Relaxed crystal structures

Ba3RuO6 (P21/c), relaxed in r2SCAN+rVV10:
{"group": "P2_1/c", "cell": {"a": 6.297, "b": 6.03, "c": 10.371, "beta": 123.35}, "sites": [["Ba", "2a", 0, 0, 0], ["Ba", "4e", 0.2738, 0.007, 0.7592], ["Ru", "2d", 0.5, 0, 0.5], ["O", "4e", 0.2068, 0.0003, 0.2945], ["O", "4e", 0.3422, 0.7209, 0.0587], ["O", "4e", 0.3522, 0.2293, 0.5532]]}

Be3CrO6 (P-421m), relaxed in r2SCAN+rVV10:
{"group": "P-42_1m", "cell": {"a": 3.882, "c": 11.918}, "sites": [["Be", "2c", 0, 0.5, 0.0004], ["Be", "4d", 0, 0, 0.156], ["Cr", "2c", 0, 0.5, 0.3302], ["O", "4e", 0.2473, 0.7473, 0.9222], ["O", "4e", 0.2387, 0.7387, 0.231], ["O", "4e", 0.2661, 0.7661, 0.5958]]}

Zn3MoO6 (P-421m), relaxed in r2SCAN+rVV10:
{"group": "P-42_1m", "cell": {"a": 4.619, "c": 10.849}, "sites": [["Zn", "2c", 0, 0.5, 0.0049], ["Zn", "4d", 0, 0, 0.2034], ["Mo", "2c", 0, 0.5, 0.418], ["O", "4e", 0.2438, 0.7438, 0.8986], ["O", "4e", 0.2058, 0.7058, 0.297], ["O", "4e", 0.2274, 0.7274, 0.5526]]}

Zn3CrO6 (P-421m), relaxed in r2SCAN+rVV10:
{"group": "P-42_1m", "cell": {"a": 4.595, "c": 12.172}, "sites": [["Zn", "2c", 0, 0.5, 0.0041], ["Zn", "4d", 0, 0, 0.1832], ["Cr", "2c", 0, 0.5, 0.3561], ["O", "4e", 0.244, 0.744, 0.9087], ["O", "4e", 0.214, 0.714, 0.2681], ["O", "4e", 0.2987, 0.7987, 0.5732]]}

Zn3WO6 (P-421m), relaxed in r2SCAN+rVV10:
{"group": "P-42_1m", "cell": {"a": 4.64, "c": 10.707}, "sites": [["Zn", "2c", 0, 0.5, 0.0055], ["Zn", "4d", 0, 0, 0.2042], ["W", "2c", 0, 0.5, 0.4236], ["O", "4e", 0.2431, 0.7431, 0.8981], ["O", "4e", 0.2027, 0.7027, 0.2987], ["O", "4e", 0.2202, 0.7202, 0.5545]]}

Zn3WO6 (I-42m), relaxed in r2SCAN+rVV10:
{"group": "I-42m", "cell": {"a": 4.635, "c": 21.457}, "sites": [["Zn", "2a", 0, 0, 0], ["Zn", "2b", 0, 0, 0.5], ["Zn", "8h", 0, 0.5, 0.1023], ["W", "4e", 0, 0, 0.2118], ["O", "8i", 0.2524, 0.2524, 0.949], ["O", "8i", 0.2035, 0.2035, 0.1496], ["O", "8i", 0.2799, 0.2799, 0.7773]]}

Mg3WO6 (I4/mmm), relaxed in r2SCAN+rVV10:
{"group": "I4/mmm", "cell": {"a": 3.964, "c": 26.644}, "sites": [["Mg", "2a", 0, 0, 0], ["Mg", "2b", 0, 0, 0.5], ["Mg", "8g", 0, 0.5, 0.0841], ["W", "4e", 0, 0, 0.1768], ["O", "4c", 0, 0.5, 0], ["O", "4e", 0, 0, 0.0916], ["O", "4e", 0, 0, 0.4228], ["O", "8g", 0, 0.5, 0.1655], ["O", "4e", 0, 0, 0.2399]]}

Zn3WO6 (R-3), relaxed in r2SCAN+rVV10:
{"group": "R-3", "cell": {"a": 8.648, "c": 10.107}, "sites": [["Zn", "18f", 0.0402, 0.2723, 0.2109], ["W", "3a", 0, 0, 0], ["W", "3b", 0, 0, 0.5], ["O", "18f", 0.0076, 0.1815, 0.8863], ["O", "18f", 0.0192, 0.1935, 0.3955]]}

Zn3WO6 (Pa-3), relaxed in r2SCAN+rVV10:
{"group": "Pa-3", "cell": {"a": 9.846}, "sites": [["Zn", "24d", 0.4077, 0.2493, 0.1335], ["W", "8c", 0.1184, 0.1184, 0.1184], ["O", "24d", 0.2126, 0.3036, 0.0909], ["O", "24d", 0.0604, 0.9595, 0.1938]]}

Zn3WO6 (C2/c), relaxed in r2SCAN+rVV10:
{"group": "C2/c", "cell": {"a": 9.156, "b": 8.662, "c": 5.678, "beta": 94.3}, "sites": [["Zn", "4e", 0, 0.5574, 0.25], ["Zn", "8f", 0.119, 0.1112, 0.4494], ["W", "4c", 0.25, 0.25, 0], ["O", "8f", 0.1104, 0.0941, 0.1018], ["O", "8f", 0.1258, 0.4084, 0.0876], ["O", "8f", 0.1532, 0.2607, 0.6899]]}

Zn3WO6 (R3), relaxed in r2SCAN+rVV10:
{"group": "R3", "cell": {"a": 5.161, "c": 13.795}, "sites": [["Zn", "3a", 0, 0, 0], ["Zn", "3a", 0, 0, 0.2443], ["Zn", "3a", 0, 0, 0.5283], ["W", "3a", 0, 0, 0.7405], ["O", "9b", 0.0091, 0.6424, 0.4719], ["O", "9b", 0.0491, 0.369, 0.309]]}
